Relaxed structures from a DFT study of the aqueous cleavage of the Si-H bond of SiF3-H by F⁻; 3 further explicit waters

They can include metastable forms and fragments. Learned potentials proposed many of the starting structures.

The reactants' complex (4 F, 7 H, 3 O and 1 Si atoms, charge -1, singlet), relaxed in B3LYP-D4 in a continuum of water:
15
pbc="F F F"
F -1.761 0.573 -0.892
Si -0.69 -0.196 -1.778
F 0.655 0.65 -1.819
F -0.391 -1.612 -1.122
H -1.202 -0.375 -3.128
F 0.429 0.18 1.152
O -1.519 -1.273 2.037
O 0.179 2.74 0.89
O 2.614 -1.012 0.451
H -1.789 -1.835 1.297
H -0.769 -0.72 1.675
H 0.264 1.747 0.97
H -0.311 2.879 0.067
H 1.763 -0.551 0.698
H 2.528 -1.195 -0.496

The products' complex (4 F, 7 H, 3 O and 1 Si atoms, charge -1, singlet), relaxed in B3LYP-D4 in a continuum of water:
15
pbc="F F F"
F 2.521 1.468 -1.766
Si 1.723 0.491 -0.642
F 2.368 -0.837 -1.358
F 2.597 1.179 0.564
H -0.88 -1.643 -2.148
F 1.025 -0.561 0.533
O -2.122 0.478 0.137
O -0.836 -0.241 2.484
O 0.265 1.106 -1.094
H -1.088 -2.311 -1.848
H -0.049 -0.333 1.907
H -2.523 -0.324 -0.232
H -0.642 0.518 3.055
H -0.547 0.795 -0.627
H -1.812 0.216 1.036

An intermediate (4 F, 7 H, 3 O and 1 Si atoms, charge -1, singlet), relaxed in B3LYP-D4 in a continuum of water:
15
pbc="F F F"
F -0.885 0.972 1.127
Si -0.56 1.757 -0.274
F 0.167 0.877 -1.451
F -2.09 1.275 -0.88
H -0.889 3.177 -0.46
F 0.996 2.164 0.346
O -2.113 -1.6 -0.922
O 2.251 -0.243 0.952
O 0.369 -2.176 0.265
H -1.238 -1.759 -0.501
H -2.2 -0.63 -0.947
H 1.916 0.656 0.752
H 3.042 -0.341 0.401
H 0.216 -2.657 1.092
H 1.019 -1.471 0.501

An intermediate (4 F, 7 H, 3 O and 1 Si atoms, charge -1, singlet), relaxed in B3LYP-D4 in a continuum of water:
15
pbc="F F F"
F 1.486 -0.206 -2.644
Si 1.473 -0.198 -0.936
F 2.96 0.599 -0.834
F 0.585 1.24 -0.961
H 2.017 -1.587 -0.883
F 1.297 -0.208 0.802
O -0.334 -1.066 -1.038
O -2.325 0.093 0.26
O -0.624 1.144 2.11
H -1.1 -0.615 -0.563
H -0.321 -1.987 -0.732
H -1.821 0.544 0.985
H -2.728 0.809 -0.256
H -0.703 0.76 2.996
H 0.138 0.678 1.693

An intermediate (4 F, 7 H, 3 O and 1 Si atoms, charge -1, singlet), relaxed in B3LYP-D4 in a continuum of water:
15
pbc="F F F"
F 2.265 1.257 0.29
Si 1.797 -0.105 1.089
F 2.176 0.639 2.59
F 1.426 -0.841 -0.438
H 2.787 -1.168 1.344
F -3.727 -0.844 -0.307
O -0.053 0.36 -2.375
O 0.168 -0.208 1.495
O -1.774 0.595 -0.259
H -0.306 -0.292 -3.047
H -1.272 0.551 -1.111
H 0.562 -0.116 -1.775
H -0.031 0.138 2.378
H -1.116 0.29 0.416
H -2.902 -0.256 -0.29

An intermediate (4 F, 7 H, 3 O and 1 Si atoms, charge -1, singlet), relaxed in B3LYP-D4 in a continuum of water:
15
pbc="F F F"
F -0.961 -1.083 0.635
Si 0.641 -0.798 1.321
F 2.213 -0.416 1.937
F 0.355 1.036 1.069
H 0.017 -0.59 2.67
F 0.857 -2.48 1.611
O -1.695 -0.099 -1.682
O -0.314 1.897 -1.109
O 1.259 -0.881 -0.302
H -2.65 0.072 -1.667
H 2.212 -0.72 -0.309
H -1.489 -0.572 -0.832
H -0.93 1.11 -1.455
H 0.033 1.557 -0.179
H 0.451 1.967 -1.708
